Relaxed structures from a DFT study of an O vacancy near the interface of HfO2 on Si(001)

They can include metastable forms and reference structures, such as a clean host or a free molecule. Learned potentials proposed many of the starting structures, and made any amorphous part.

A periodic cell (H4Hf39O89Si104, charge +2), relaxed in HSE06:
236
Lattice="10.8885 0 0 0 10.8885 0 -0.3885 -0.5417 31.6355" pbc="T T T"
O 1.367 9.368 0.135
O 1.207 4.179 0.254
Si 0.177 10.471 0.399
Si 7.673 8.361 0.454
Si 5.366 10.651 0.488
Si 2.375 3.065 0.596
Si 10.854 5.189 0.642
Si 5.808 5.003 0.75
Si 2.395 8.217 0.692
Si 7.425 3.194 0.764
Si 1.216 1.304 1.706
Si 9.352 9.482 1.721
Si 6.541 1.321 1.854
Si 9.31 4.019 1.937
Si 3.965 4.106 1.944
Si 6.703 6.787 1.947
Si 3.92 9.469 1.922
Si 1.128 6.748 1.962
Si 8.031 -0.018 3.126
Si 2.554 0.016 3.193
Si 10.718 2.595 3.167
Si 10.64 8.149 3.219
Si 5.222 2.658 3.286
Si 2.578 5.45 3.276
Si 8.064 5.458 3.319
Si 5.286 8.114 3.268
Si 1.193 4.016 4.534
Si 1.165 9.519 4.534
Si 6.676 9.518 4.539
Si 3.881 1.316 4.635
Si 9.355 1.301 4.565
Si 6.634 4.053 4.583
Si 3.907 6.795 4.642
Si 9.393 6.802 4.668
Si 5.298 -0.042 5.924
Si 10.705 -0.043 5.933
Si 8.004 2.684 5.92
Si 10.766 5.396 5.936
Si 2.522 8.166 5.932
Si 2.529 2.696 5.954
Si 5.271 5.405 5.957
Si 7.994 8.166 5.951
Si 1.168 1.33 7.288
Si 6.642 1.327 7.296
Si 3.904 4.049 7.317
Si 9.372 4.05 7.268
Si 1.208 6.771 7.312
Si 6.636 6.791 7.286
Si 3.916 9.5 7.274
Si 9.357 9.499 7.321
Si 2.555 -0.024 8.613
Si 10.714 2.7 8.642
Si 8.017 5.426 8.607
Si 5.259 8.132 8.637
Si 7.993 -0.029 8.674
Si 5.277 2.682 8.659
Si 2.562 5.418 8.685
Si 10.715 8.125 8.662
Si 3.887 1.319 10.001
Si 9.365 1.351 10.006
Si 1.181 4.042 10.024
Si 6.663 4.082 9.966
Si 3.94 6.776 10.031
Si 9.356 6.752 10.015
Si 1.217 9.501 9.979
Si 6.602 9.488 10.011
Si -0.127 -0.006 11.322
Si 8.02 2.75 11.334
Si 7.946 8.085 11.343
Si 5.228 -0.039 11.366
Si 2.542 2.674 11.379
Si 5.309 5.394 11.364
Si 10.724 5.407 11.391
Si 2.569 8.153 11.353
Si 6.579 1.427 12.608
Si 9.353 9.495 12.56
Si 3.938 4.027 12.703
Si 1.247 6.769 12.704
Si 1.195 1.324 12.778
Si 9.37 4.057 12.778
Si 6.628 6.726 12.786
Si 3.885 9.488 12.777
Si 7.989 0.045 13.781
Si 10.693 8.153 13.921
Si 5.263 2.689 14.114
Si 2.652 5.41 14.068
Si 5.225 8.082 14.117
Si 2.544 -0.025 14.174
Si -0.124 2.724 14.152
Si 7.997 5.368 14.18
Si 6.684 9.596 15.126
Si 9.238 1.316 15.276
Si 9.475 6.772 15.366
Si 1.121 9.419 15.395
Si 1.318 4.095 15.493
Si 3.956 1.304 15.562
Si 6.596 4.014 15.574
Si 3.928 6.721 15.604
Si 8.134 8.352 16.39
Si 10.332 10.6 16.525
Si 1.991 7.62 16.615
Si 5.553 -0.021 16.728
Si 0.342 5.879 16.663
Si 7.673 2.279 16.751
Si 2.92 2.986 16.881
Si 5.155 5.206 17.061
O 9.188 9.489 17.188
O 6.629 1.1 17.319
O 7.013 7.67 17.314
O 4.042 4.036 17.589
H 8.367 2.825 17.944
O 10.599 0.423 17.998
H 2.177 8.051 18.022
O 5.014 9.878 17.966
O -0.033 5.442 18.178
O 2.371 2.394 18.323
O 5.765 5.771 18.49
Hf 5.99 8.042 18.97
Hf 9.236 10.232 19.275
Hf 0.979 1.404 19.423
O 7.722 8.986 19.404
O 1.668 10.307 19.537
O 3.908 7.884 19.597
Hf 3.661 10.021 19.683
O 10.559 2.847 19.75
O 8.552 6.178 19.834
O 8.069 0.883 19.87
O 4.282 1.077 19.892
Hf 10.098 4.867 19.89
O 5.917 3.022 20.006
Hf 3.867 3.184 20.096
Hf 6.822 5.003 20.327
O 10.108 8.762 20.317
O 8.462 3.783 20.549
O 2.488 4.657 20.498
O 5.478 9.761 20.612
Hf 6.215 1 20.711
O 6.473 7.18 20.733
O 10.484 0.392 20.756
O 2.062 2.019 21.033
O 4.822 5.099 20.969
Hf 3.299 6.579 21.008
Hf 8.37 7.848 21.141
Hf 9.197 2.034 21.31
O 0.328 5.311 21.444
Hf 0.851 9.595 21.481
O 1.552 7.633 21.566
O 2.944 10.093 21.622
O 7.626 9.872 21.886
O 7.314 1.965 22.147
O 4.027 2.91 22.148
Hf 1.615 3.854 22.306
O 6.936 5.025 22.418
O 9.166 6.386 22.41
O -0.24 2.817 22.511
O 4.285 7.657 22.454
O 5.24 0.518 22.585
Hf 5.746 9.189 22.648
Hf 3.18 0.924 22.698
O 10.22 8.776 22.874
Hf 5.109 4.489 23.038
O 3.134 5.391 23.044
Hf 0.187 6.737 22.992
O 1.084 -0.159 23.246
O 7.383 7.954 23.229
O 9.196 0.774 23.415
O 2.045 2.321 23.674
Hf 8.641 9.751 23.695
O 0.715 4.987 23.898
Hf 7.89 6.019 23.975
Hf 0.188 1.539 24.071
Hf 6.778 1.496 24.06
O 5.917 3.226 24.262
Hf 3.52 6.988 24.293
O 1.74 7.897 24.27
O 3.338 -0.244 24.44
O 6.588 10.325 24.35
O 5.496 5.964 24.515
O 4.91 8.505 24.729
O 9.947 6.7 24.813
O 8.499 4.452 25.21
Hf 1.641 9.699 25.285
O 5.177 1.312 25.629
O 0.285 2.875 25.564
Hf -0.251 4.847 25.717
O 8.787 9.633 25.691
O 0.684 0.461 25.789
O 7.971 1.533 25.751
O 7.642 7.021 25.785
Hf 4.82 10.263 25.819
Hf 5.762 7.249 26.274
O 3.716 6.867 26.366
Hf 9.429 7.786 26.548
O 1.365 5.584 26.574
O 0.331 8.758 26.672
Hf 7.775 3.325 26.815
O 3.1 9.615 26.765
O 5.783 4.026 26.966
O 6.209 9.193 27.026
Hf 4.528 2.447 27.15
Hf 8.022 -0.106 27.293
O 9.743 3.4 27.346
Hf 0.446 1.858 27.389
O 2.556 2.681 27.517
O 9.838 6.053 27.51
O 9.81 0.513 27.869
Hf 2.311 6.568 27.948
O 6.933 1.674 27.956
O 4.518 0.512 28.063
O 6.171 6.717 28.183
O 8.89 8.911 28.189
O 1.429 0.22 28.536
O 3.65 5.2 28.625
O 7.781 4.324 28.707
Hf -0.043 9.72 28.696
Hf 3.152 9.926 28.814
O 1.701 8.46 28.883
Hf 10.031 4.679 28.998
Hf 5.819 4.857 28.952
O 4.894 2.881 29.142
O 0.454 3.008 29.104
O 7.035 -0.45 29.23
O 1.161 5.412 29.233
O 4.503 8.543 29.211
Hf 2.349 3.692 29.32
Hf 6.473 8.476 29.276
Hf 5.811 1.095 29.586
O 10.228 10.222 30.509
O 7.56 7.351 30.559
O 4.444 -0.081 30.699
O 2.718 2.4 30.785
O 5.351 4.985 30.848
H 7.272 2.302 30.896
O 9.736 5.086 30.907
H 2.677 7.011 31.177
O 6.116 8.99 31.588

A periodic cell (H4Hf39O89Si104, charge +1, net moment 1 μB), relaxed in HSE06:
236
Lattice="10.8885 0 0 0 10.8885 0 -0.3885 -0.5417 31.6355" pbc="T T T"
O 1.334 9.355 0.171
O 1.193 4.128 0.275
Si 7.615 8.367 0.376
Si 0.152 10.472 0.403
Si 2.411 3.061 0.539
Si 5.343 10.691 0.451
Si 5.831 4.948 0.731
Si 10.874 5.168 0.658
Si 2.379 8.215 0.709
Si 7.44 3.158 0.76
Si 1.234 1.304 1.677
Si 9.314 9.461 1.685
Si 6.529 1.315 1.856
Si 9.307 4.01 1.93
Si 3.973 4.089 1.931
Si 6.688 6.779 1.893
Si 3.918 9.485 1.903
Si 1.133 6.73 1.977
Si 8.012 -0.04 3.113
Si 10.729 2.589 3.148
Si 2.542 0.008 3.184
Si 5.282 8.106 3.236
Si 10.616 8.137 3.199
Si 5.212 2.642 3.288
Si 2.587 5.429 3.275
Si 8.049 5.458 3.291
Si 9.356 1.287 4.54
Si 1.193 4.002 4.532
Si 1.149 9.507 4.518
Si 6.667 9.499 4.531
Si 3.871 1.302 4.635
Si 6.628 4.048 4.569
Si 3.912 6.788 4.629
Si 9.378 6.789 4.656
Si 5.292 -0.056 5.918
Si 10.698 -0.052 5.924
Si 8.006 2.674 5.901
Si 10.76 5.386 5.926
Si 2.516 8.156 5.917
Si 7.988 8.154 5.948
Si 2.526 2.684 5.957
Si 5.272 5.399 5.952
Si 1.163 1.317 7.288
Si 6.644 1.317 7.285
Si 3.905 4.041 7.314
Si 9.37 4.036 7.262
Si 1.205 6.76 7.304
Si 6.635 6.78 7.289
Si 3.911 9.486 7.27
Si 9.353 9.49 7.317
Si 2.554 -0.035 8.614
Si 10.713 2.689 8.643
Si 8.018 5.414 8.608
Si 5.256 8.122 8.639
Si 7.993 -0.037 8.672
Si 5.282 2.673 8.655
Si 2.561 5.409 8.683
Si 10.716 8.117 8.659
Si 3.891 1.308 10.002
Si 9.367 1.34 10.011
Si 1.183 4.033 10.028
Si 6.665 4.071 9.97
Si 9.359 6.742 10.017
Si 3.939 6.766 10.036
Si 1.219 9.49 9.983
Si 6.603 9.479 10.013
Si -0.123 -0.018 11.332
Si 8.025 2.743 11.34
Si 7.95 8.077 11.349
Si 5.23 -0.049 11.374
Si 2.548 2.664 11.384
Si 5.312 5.386 11.371
Si 10.729 5.4 11.398
Si 2.57 8.143 11.361
Si 6.586 1.418 12.614
Si 9.361 9.481 12.573
Si 3.94 4.02 12.714
Si 1.25 6.763 12.718
Si 1.204 1.313 12.787
Si 9.377 4.05 12.788
Si 6.632 6.719 12.796
Si 3.889 9.475 12.788
Si 7.997 0.037 13.789
Si 10.698 8.14 13.948
Si 5.274 2.684 14.119
Si 2.655 5.405 14.085
Si 5.229 8.072 14.134
Si 2.549 -0.04 14.191
Si -0.11 2.718 14.161
Si 8.009 5.366 14.193
Si 6.696 9.587 15.134
Si 9.255 1.306 15.282
Si 9.485 6.759 15.403
Si 1.124 9.407 15.426
Si 1.323 4.091 15.513
Si 3.974 1.295 15.563
Si 6.607 4.01 15.58
Si 3.933 6.707 15.628
Si 8.136 8.347 16.414
Si 1.992 7.601 16.647
Si 10.328 10.591 16.556
Si 5.578 -0.019 16.736
Si 0.341 5.856 16.723
Si 7.698 2.283 16.754
Si 2.931 2.968 16.882
Si 5.175 5.19 17.087
O 9.182 9.488 17.208
O 6.662 1.099 17.314
O 6.997 7.657 17.308
O 4.067 4.003 17.591
H 8.393 2.827 17.948
O 10.575 0.43 18.022
H 2.188 8.037 18.048
O 5.04 9.891 17.966
O -0.025 5.414 18.236
O 2.365 2.366 18.301
O 5.784 5.741 18.513
Hf 5.999 8.024 18.989
Hf 9.215 10.264 19.322
Hf 0.977 1.421 19.438
O 7.731 8.983 19.397
O 1.699 10.343 19.532
O 3.937 7.922 19.572
Hf 3.708 10.039 19.701
O 10.547 2.859 19.805
O 8.576 6.145 19.835
O 4.332 1.106 19.897
O 8.068 0.919 19.956
Hf 10.128 4.873 19.989
O 5.981 3.045 20.056
Hf 3.921 3.207 20.089
O 10.116 8.787 20.333
O 2.509 4.608 20.437
Hf 6.846 4.998 20.416
O 5.517 9.799 20.645
O 6.528 7.142 20.715
O 10.494 0.408 20.768
Hf 6.216 1.001 20.797
O 8.504 3.824 20.755
O 2.065 1.99 21.05
O 4.837 5.109 20.995
Hf 3.356 6.663 21.097
Hf 8.384 7.864 21.148
Hf 9.217 2.03 21.43
O 0.41 5.311 21.534
Hf 0.875 9.632 21.467
O 1.565 7.688 21.574
O 2.971 10.086 21.616
O 7.712 9.82 21.878
O 4.013 2.937 22.134
Hf 1.699 3.823 22.241
O 7.302 1.971 22.283
O 4.454 7.657 22.326
O 9.258 6.399 22.373
O 5.208 0.523 22.647
O -0.19 2.876 22.564
O 6.874 5.051 22.595
Hf 3.177 0.888 22.732
Hf 5.741 9.115 22.74
O 3.04 5.395 22.928
O 10.31 8.787 22.942
Hf 0.284 6.801 23.003
Hf 4.969 4.581 23.085
O 1.152 -0.138 23.211
O 7.423 7.905 23.235
O 9.347 0.777 23.354
O 2.11 2.336 23.705
Hf 8.674 9.819 23.693
Hf 8.066 6.018 23.96
Hf 0.265 1.546 24.083
O 0.944 5.096 24.082
Hf 6.628 1.516 24.151
O 6.732 10.403 24.308
O 5.489 3.199 24.438
O 1.744 7.726 24.367
O 3.3 -0.242 24.507
O 4.934 5.885 24.679
O 9.969 6.667 24.827
O 5.036 8.622 24.757
Hf 2.773 6.073 24.968
O 8.608 4.402 25.195
Hf 1.63 9.604 25.273
O 0.308 2.89 25.564
O 5.167 1.26 25.746
O 7.925 1.573 25.718
O 7.583 6.924 25.736
O 8.772 9.582 25.698
O 0.691 0.413 25.772
Hf -0.265 4.834 25.787
Hf 4.698 10.233 25.966
Hf 5.63 7.228 26.103
Hf 4.422 2.997 26.41
O 1.517 5.674 26.561
O 3.628 7.005 26.592
Hf 9.362 7.772 26.559
O 0.276 8.714 26.684
O 2.96 9.568 26.817
Hf 7.863 3.301 26.889
O 5.98 4.183 26.863
O 6.182 9.151 27.064
Hf 7.991 -0.151 27.323
O 2.541 2.687 27.326
Hf 0.495 1.826 27.372
O 9.827 3.401 27.369
O 9.929 6.007 27.496
O 9.802 0.498 27.832
O 4.488 0.26 28.019
O 7.14 1.688 28.042
O 6.115 6.721 28.104
Hf 2.376 6.696 28.186
O 8.882 8.9 28.196
O 1.403 0.23 28.564
O 4.77 2.928 28.713
O 7.847 4.33 28.739
O 3.713 5.265 28.669
Hf -0.101 9.724 28.688
Hf 5.872 4.869 28.888
Hf 3.082 9.954 28.894
Hf 10.146 4.642 29.036
O 1.586 8.482 28.994
O 0.565 2.976 29.088
Hf 2.533 3.612 29.15
O 6.919 -0.476 29.176
O 1.234 5.357 29.204
O 4.279 8.379 29.22
Hf 6.276 8.46 29.195
Hf 5.662 1.148 29.296
O 7.432 7.348 30.476
O 10.205 10.225 30.517
O 4.41 -0.069 30.656
O 2.793 2.431 30.739
O 5.382 4.804 30.795
H 7.244 2.275 30.908
O 9.791 5.107 30.918
H 2.642 7.004 31.182
O 6.053 8.997 31.571

A periodic cell (H4Hf39O89Si104, charge +1, net moment 1 μB), relaxed in HSE06:
236
Lattice="10.8885 0 0 0 10.8885 0 -0.3885 -0.5417 31.6355" pbc="T T T"
O 1.323 9.347 0.171
O 1.191 4.125 0.27
Si 7.61 8.357 0.372
Si 0.156 10.479 0.406
Si 5.326 10.67 0.445
Si 2.411 3.062 0.536
Si 5.822 4.945 0.733
Si 10.878 5.171 0.658
Si 2.37 8.211 0.71
Si 7.432 3.156 0.752
Si 1.236 1.305 1.681
Si 9.308 9.463 1.675
Si 6.517 1.307 1.84
Si 9.302 4.009 1.919
Si 3.967 4.088 1.934
Si 6.685 6.774 1.893
Si 3.907 9.478 1.908
Si 1.131 6.728 1.984
Si 8.003 -0.042 3.104
Si 10.724 2.59 3.143
Si 2.538 0.007 3.188
Si 5.277 8.101 3.236
Si 10.607 8.138 3.195
Si 5.206 2.634 3.281
Si 2.583 5.426 3.28
Si 8.046 5.453 3.288
Si 9.348 1.286 4.532
Si 1.186 3.999 4.532
Si 1.141 9.505 4.516
Si 6.661 9.497 4.528
Si 3.867 1.3 4.636
Si 6.623 4.042 4.563
Si 3.908 6.786 4.63
Si 9.373 6.788 4.652
Si 5.288 -0.059 5.918
Si 10.69 -0.053 5.92
Si 8 2.671 5.897
Si 5.268 5.394 5.949
Si 10.753 5.385 5.924
Si 2.51 8.154 5.915
Si 7.981 8.152 5.945
Si 2.519 2.682 5.956
Si 1.156 1.314 7.285
Si 6.639 1.315 7.283
Si 3.899 4.039 7.312
Si 9.363 4.034 7.259
Si 1.199 6.759 7.302
Si 6.629 6.777 7.285
Si 3.904 9.484 7.268
Si 9.347 9.488 7.313
Si 2.547 -0.038 8.611
Si 10.706 2.687 8.64
Si 8.012 5.412 8.605
Si 5.25 8.119 8.635
Si 7.986 -0.039 8.67
Si 5.275 2.671 8.652
Si 2.555 5.407 8.681
Si 10.709 8.115 8.656
Si 3.884 1.306 9.998
Si 9.36 1.338 10.009
Si 1.176 4.03 10.024
Si 6.658 4.068 9.967
Si 9.352 6.74 10.013
Si 3.932 6.764 10.033
Si 1.211 9.488 9.981
Si 6.596 9.476 10.01
Si -0.131 -0.02 11.329
Si 8.017 2.74 11.338
Si 7.943 8.075 11.345
Si 5.224 -0.051 11.369
Si 2.54 2.661 11.38
Si 5.305 5.383 11.368
Si 10.721 5.397 11.395
Si 2.562 8.141 11.359
Si 6.579 1.414 12.613
Si 9.352 9.479 12.571
Si 3.934 4.016 12.709
Si 1.242 6.758 12.715
Si 1.196 1.311 12.783
Si 9.369 4.048 12.785
Si 6.626 6.717 12.792
Si 3.882 9.475 12.783
Si 7.989 0.034 13.791
Si 10.69 8.139 13.943
Si 5.266 2.68 14.117
Si 2.647 5.398 14.079
Si 5.224 8.072 14.127
Si 2.542 -0.04 14.187
Si -0.12 2.715 14.158
Si 8.001 5.363 14.19
Si 6.686 9.584 15.138
Si 9.246 1.304 15.284
Si 9.475 6.759 15.399
Si 1.117 9.407 15.418
Si 1.317 4.084 15.508
Si 3.964 1.294 15.563
Si 6.597 4.008 15.578
Si 3.925 6.707 15.615
Si 8.131 8.348 16.417
Si 1.988 7.603 16.636
Si 10.327 10.592 16.556
Si 5.563 -0.023 16.739
Si 0.34 5.857 16.706
Si 7.685 2.28 16.755
Si 2.923 2.966 16.887
Si 5.159 5.195 17.075
O 9.18 9.488 17.209
O 6.648 1.096 17.312
O 6.998 7.666 17.322
O 4.05 4.015 17.576
H 8.381 2.825 17.947
O 10.587 0.423 18.023
H 2.187 8.034 18.038
O 5.021 9.891 17.972
O -0.017 5.414 18.22
O 2.374 2.361 18.313
O 5.766 5.751 18.497
Hf 5.987 8.019 19
Hf 9.218 10.253 19.318
Hf 0.986 1.409 19.448
O 7.715 8.993 19.412
O 3.917 7.909 19.588
O 1.687 10.32 19.553
Hf 3.697 10.033 19.713
O 10.577 2.851 19.799
O 8.588 6.152 19.847
O 8.075 0.912 19.945
O 4.325 1.092 19.932
O 5.969 3.025 20.05
Hf 10.128 4.865 19.964
Hf 3.921 3.2 20.125
O 10.101 8.778 20.339
Hf 6.852 4.975 20.386
O 2.497 4.62 20.499
O 5.494 9.774 20.649
O 8.507 3.781 20.651
O 6.52 7.128 20.713
O 10.493 0.402 20.775
Hf 6.229 0.966 20.809
O 4.829 5.106 20.991
O 2.066 1.996 21.067
Hf 3.347 6.666 21.114
Hf 8.359 7.866 21.165
Hf 9.214 2.025 21.411
O 0.357 5.305 21.547
Hf 0.868 9.616 21.482
O 1.539 7.67 21.6
O 2.964 10.086 21.638
O 7.644 9.883 21.895
O 4.028 2.932 22.151
O 7.305 1.965 22.282
Hf 1.688 3.832 22.269
O 4.442 7.655 22.344
O 9.15 6.391 22.416
O 6.936 4.933 22.475
O -0.191 2.865 22.556
O 5.214 0.515 22.658
Hf 3.185 0.905 22.731
Hf 5.706 9.136 22.76
O 10.245 8.786 22.911
O 3.113 5.396 23.023
Hf 0.158 6.795 22.991
Hf 5.048 4.592 23.078
O 1.141 -0.164 23.243
O 7.409 7.967 23.246
O 9.33 0.772 23.362
O 2.099 2.339 23.714
Hf 8.638 9.814 23.704
Hf 7.864 6.025 24.016
Hf 0.247 1.539 24.081
O 0.905 5.097 24.069
Hf 6.64 1.523 24.164
O 5.458 3.174 24.429
O 1.682 7.758 24.359
O 6.685 10.409 24.379
O 3.33 -0.199 24.524
O 5.731 5.927 24.52
O 9.944 6.664 24.834
O 5.002 8.597 24.768
Hf 2.611 6.096 24.95
O 8.544 4.428 25.236
Hf 1.658 9.64 25.272
O 0.26 2.904 25.544
O 7.939 1.59 25.727
O 8.813 9.634 25.707
O 0.742 0.454 25.784
O 5.205 1.282 25.797
Hf 10.54 4.845 25.781
O 7.677 7.047 25.825
Hf 4.744 10.239 25.96
Hf 5.716 7.24 26.094
Hf 4.428 3.018 26.391
O 3.709 6.819 26.479
O 1.456 5.719 26.551
Hf 9.429 7.806 26.563
O 0.33 8.777 26.68
O 3.015 9.492 26.803
Hf 7.864 3.291 26.922
O 5.986 4.168 26.878
O 6.211 9.155 27.072
Hf 8.019 -0.154 27.34
O 2.549 2.731 27.295
Hf 0.506 1.856 27.358
O 9.836 3.432 27.379
O 9.929 6.028 27.512
O 9.828 0.532 27.84
O 4.501 0.236 28.015
O 7.154 1.673 28.068
O 6.137 6.71 28.109
Hf 2.445 6.712 28.162
O 8.931 8.935 28.203
O 1.446 0.244 28.545
O 4.768 2.911 28.72
O 3.743 5.263 28.656
Hf -0.071 9.755 28.695
O 7.851 4.321 28.764
Hf 5.888 4.865 28.899
Hf 3.092 9.936 28.877
Hf 10.189 4.676 29.037
O 1.593 8.478 28.988
O 0.595 3.006 29.079
Hf 2.565 3.618 29.146
O 6.919 -0.496 29.194
O 1.285 5.392 29.182
O 4.25 8.305 29.157
Hf 6.261 8.445 29.195
Hf 5.665 1.131 29.297
O 7.43 7.342 30.471
O 10.231 10.264 30.521
O 4.39 -0.119 30.635
O 2.801 2.434 30.741
O 5.364 4.806 30.799
H 7.234 2.278 30.9
O 9.818 5.136 30.915
H 2.64 7.002 31.187
O 6.027 8.968 31.563

A periodic cell (H4Hf39O89Si104), relaxed in HSE06:
236
Lattice="10.8885 0 0 0 10.8885 0 -0.3885 -0.5417 31.6355" pbc="T T T"
O 1.327 9.362 0.187
O 1.134 4.117 0.317
Si 7.623 8.386 0.408
Si 0.158 10.493 0.402
Si 5.336 10.694 0.441
Si 2.362 3.061 0.559
Si 5.829 5.025 0.746
Si 10.838 5.188 0.658
Si 2.378 8.229 0.719
Si 7.43 3.21 0.753
Si 1.211 1.317 1.711
Si 9.314 9.497 1.694
Si 6.515 1.351 1.833
Si 3.954 4.123 1.906
Si 6.697 6.814 1.949
Si 3.908 9.51 1.912
Si 9.276 4.048 1.954
Si 1.114 6.75 1.973
Si 7.998 0.001 3.107
Si 2.533 0.027 3.2
Si 10.705 2.618 3.161
Si 10.61 8.165 3.203
Si 5.198 2.677 3.268
Si 2.573 5.451 3.269
Si 8.044 5.487 3.334
Si 5.27 8.141 3.257
Si 9.334 1.316 4.549
Si 1.181 4.028 4.535
Si 1.14 9.527 4.529
Si 6.659 9.537 4.536
Si 3.865 1.337 4.63
Si 6.609 4.069 4.577
Si 3.893 6.811 4.63
Si 9.379 6.824 4.675
Si 5.282 -0.022 5.921
Si 10.682 -0.028 5.926
Si 7.986 2.698 5.91
Si 10.755 5.412 5.935
Si 2.503 8.176 5.926
Si 2.514 2.709 5.957
Si 5.253 5.423 5.955
Si 7.976 8.187 5.953
Si 1.151 1.34 7.286
Si 6.629 1.342 7.295
Si 3.89 4.064 7.318
Si 9.357 4.062 7.263
Si 1.195 6.782 7.315
Si 6.621 6.805 7.286
Si 3.9 9.513 7.268
Si 9.341 9.516 7.323
Si 2.54 -0.014 8.613
Si 10.7 2.71 8.641
Si 8.003 5.438 8.606
Si 5.243 8.146 8.637
Si 7.979 -0.014 8.678
Si 5.265 2.697 8.66
Si 2.549 5.429 8.691
Si 10.701 8.139 8.663
Si 3.876 1.328 10.002
Si 9.355 1.361 10.011
Si 1.168 4.051 10.028
Si 6.651 4.093 9.97
Si 3.928 6.788 10.036
Si 9.344 6.762 10.017
Si 1.205 9.511 9.983
Si 6.59 9.498 10.014
Si -0.138 0 11.331
Si 8.011 2.762 11.338
Si 7.934 8.095 11.35
Si 5.216 -0.03 11.371
Si 2.532 2.682 11.384
Si 5.299 5.407 11.37
Si 10.712 5.417 11.396
Si 2.554 8.161 11.359
Si 6.574 1.435 12.611
Si 9.346 9.498 12.572
Si 3.927 4.038 12.709
Si 1.234 6.776 12.714
Si 1.187 1.33 12.785
Si 9.36 4.067 12.786
Si 6.619 6.736 12.797
Si 3.874 9.493 12.781
Si 7.982 0.052 13.789
Si 10.681 8.151 13.944
Si 5.262 2.701 14.113
Si 2.639 5.417 14.079
Si 5.213 8.09 14.128
Si 2.535 -0.025 14.182
Si -0.13 2.733 14.157
Si 7.993 5.38 14.192
Si 6.68 9.6 15.133
Si 9.239 1.321 15.283
Si 9.467 6.771 15.402
Si 1.111 9.419 15.412
Si 3.959 1.31 15.548
Si 1.309 4.098 15.505
Si 6.589 4.028 15.579
Si 3.918 6.722 15.616
Si 8.114 8.356 16.415
Si 10.322 10.603 16.547
Si 1.978 7.615 16.633
Si 5.553 -0.007 16.729
Si 0.332 5.864 16.712
Si 7.677 2.298 16.753
Si 2.914 2.97 16.878
Si 5.147 5.209 17.081
O 9.174 9.495 17.188
O 6.635 1.117 17.297
O 6.977 7.676 17.311
O 4.036 4.024 17.548
H 8.373 2.84 17.946
O 5.006 9.909 17.948
O 10.589 0.423 18.01
H 2.177 8.049 18.033
O -0.018 5.413 18.221
O 2.358 2.334 18.278
O 5.748 5.761 18.499
Hf 5.989 8.004 19.023
Hf 9.228 10.235 19.305
Hf 1 1.397 19.448
O 7.731 8.973 19.401
O 1.686 10.305 19.525
O 3.916 7.904 19.561
Hf 3.693 10.015 19.692
O 10.58 2.833 19.786
O 8.091 0.899 19.905
O 4.335 1.077 19.937
O 8.596 6.13 19.853
Hf 10.136 4.847 19.976
O 5.98 3.013 20.062
Hf 3.941 3.185 20.185
O 10.115 8.755 20.309
Hf 6.857 4.956 20.44
O 2.487 4.578 20.477
O 5.504 9.739 20.611
O 8.525 3.768 20.675
O 6.54 7.119 20.723
O 10.497 0.378 20.762
Hf 6.249 0.919 20.783
O 4.819 5.09 21.001
O 2.084 1.966 21.066
Hf 3.326 6.638 21.105
Hf 8.393 7.847 21.172
Hf 9.227 1.999 21.402
Hf 0.864 9.582 21.462
O 0.367 5.266 21.557
O 1.521 7.646 21.561
O 2.962 10.054 21.61
O 7.645 9.872 21.882
O 7.325 1.922 22.232
O 4.004 2.942 22.211
Hf 1.699 3.802 22.29
O 4.454 7.634 22.312
O 9.164 6.365 22.42
O 6.918 4.944 22.486
O 5.23 0.486 22.625
O -0.176 2.812 22.556
Hf 3.191 0.85 22.728
Hf 5.714 9.1 22.748
O 3.028 5.469 22.933
O 10.223 8.746 22.876
Hf 0.187 6.76 23.007
Hf 4.987 4.641 23.138
O 1.124 -0.214 23.22
O 7.43 7.957 23.241
O 9.304 0.75 23.381
O 2.102 2.264 23.725
Hf 8.634 9.774 23.713
Hf 7.863 6.008 24.024
Hf 0.249 1.475 24.084
Hf 6.68 1.501 24.119
O 0.882 5.019 24.079
O 1.667 7.701 24.337
O 5.73 3.259 24.377
O 6.688 10.372 24.381
O 3.323 -0.325 24.452
O 5.782 5.982 24.521
O 9.95 6.62 24.844
O 5.014 8.581 24.759
Hf 2.622 5.95 24.97
O 8.517 4.399 25.253
Hf 1.686 9.553 25.251
O 5.041 1.311 25.513
O 0.256 2.842 25.554
O 8.854 9.6 25.708
O 0.775 0.389 25.771
O 7.894 1.522 25.758
Hf 10.511 4.781 25.782
O 7.681 7.041 25.844
Hf 4.782 10.26 25.9
Hf 4.33 3.131 26.035
Hf 5.706 7.243 26.108
O 3.681 6.79 26.481
O 1.445 5.616 26.566
Hf 9.442 7.765 26.567
O 0.367 8.708 26.708
O 3.071 9.477 26.775
Hf 7.79 3.263 26.924
O 5.831 4.029 26.954
O 6.243 9.173 27.052
O 2.668 2.742 27.275
Hf 8.028 -0.182 27.352
Hf 0.513 1.799 27.35
O 9.787 3.364 27.382
O 9.936 5.976 27.516
O 9.86 0.486 27.834
O 4.541 0.29 27.955
O 7.169 1.643 28.083
Hf 2.393 6.648 28.143
O 6.138 6.684 28.109
O 8.96 8.891 28.212
O 1.475 0.212 28.523
O 7.805 4.302 28.736
O 3.728 5.26 28.7
Hf -0.031 9.715 28.688
Hf 3.155 9.922 28.811
O 0.631 2.969 29.028
Hf 10.197 4.614 29.021
Hf 5.844 4.837 28.959
O 1.655 8.451 28.984
Hf 2.626 3.563 29.143
O 4.829 2.94 29.203
O 1.273 5.344 29.206
O 4.347 8.368 29.202
Hf 6.338 8.424 29.187
O 6.971 10.362 29.21
Hf 5.673 1.128 29.306
O 7.492 7.378 30.519
O 10.253 10.26 30.511
O 4.416 -0.098 30.634
O 2.688 2.372 30.759
H 7.331 2.33 30.932
O 5.416 5.06 30.872
O 9.785 5.093 30.895
H 2.653 7.018 31.203
O 6.047 8.989 31.617
